Relaxed surfaces of VW (Cmmm)

Miller indices refer to the conventional cell with roughly a = 3.1 Å, b = 4.4 Å, c = 4.3 Å. A slab's termination, or an adsorbate's site, needn't be the most stable one. Unless it was free, the lattice is the bulk crystal's, which may come from another functional.

A (111) slab (4 V and 4 W atoms), relaxed in r2SCAN:
8
Lattice="2.7025 0 0 0.9435 4.9598 0 0 0 21.2723" pbc="T T F"
W 1.811 2.471 7.42
V 3.636 4.913 7.475
W 0.885 1.186 9.544
V 2.689 3.662 9.532
V 1.772 2.379 11.74
W 3.576 4.855 11.729
V 0.825 1.127 13.797
W 2.65 3.57 13.852

A (111) slab with CO added as an adsorbate (1 C, 1 O, 8 V and 8 W atoms), relaxed in r2SCAN with the first 8 atoms held:
18
Lattice="-1.759 4.9598 0 -5.4049 0 0 0 0 21.2723" pbc="T T F"
W -3.594 2.471 6.17
W -0.891 2.471 6.17
V -4.471 4.913 6.225
V -1.769 4.913 6.225
W -4.52 1.186 8.294
W -1.817 1.186 8.294
V -5.418 3.662 8.282
V -2.715 3.662 8.282
V -3.635 2.381 10.47
V -0.926 2.369 10.492
W -4.506 4.859 10.495
W -1.811 4.852 10.472
V -1.816 1.127 12.571
V -4.526 1.175 12.588
W -2.742 3.505 12.601
W -5.409 3.603 12.66
C -6.668 4.523 13.892
O -0.505 0.416 14.027

A (111) slab with CO added as an adsorbate (1 C, 1 O, 8 V and 8 W atoms), relaxed in r2SCAN with the first 8 atoms held:
18
Lattice="-1.759 4.9598 0 -5.4049 0 0 0 0 21.2723" pbc="T T F"
W -3.594 2.471 6.17
W -0.891 2.471 6.17
V -4.471 4.913 6.225
V -1.769 4.913 6.225
W -4.52 1.186 8.294
W -1.817 1.186 8.294
V -5.418 3.662 8.282
V -2.715 3.662 8.282
W -4.529 4.851 10.436
V -3.629 2.38 10.496
V -0.935 2.369 10.458
W -1.836 4.844 10.514
V -2 0.99 12.585
W -2.74 3.432 12.64
W -5.397 3.603 12.595
V -4.648 1.093 12.715
C -0.861 2.246 13.766
O -0.68 0.995 14.187

A (111) slab with CO added as an adsorbate (1 C, 1 O, 8 V and 8 W atoms), relaxed in r2SCAN with the first 8 atoms held:
18
Lattice="-1.759 4.9598 0 -5.4049 0 0 0 0 21.2723" pbc="T T F"
W -3.594 2.471 6.17
W -0.891 2.471 6.17
V -4.471 4.913 6.225
V -1.769 4.913 6.225
W -4.52 1.186 8.294
W -1.817 1.186 8.294
V -5.418 3.662 8.282
V -2.715 3.662 8.282
V -0.94 2.377 10.431
V -3.625 2.395 10.513
W -4.524 4.875 10.457
W -1.818 4.854 10.492
V -1.746 1.233 12.582
W -5.515 3.503 12.587
W -2.764 3.706 12.648
V -4.478 1.095 12.729
C -4.589 4.865 13.728
O -3.048 1.13 14.199
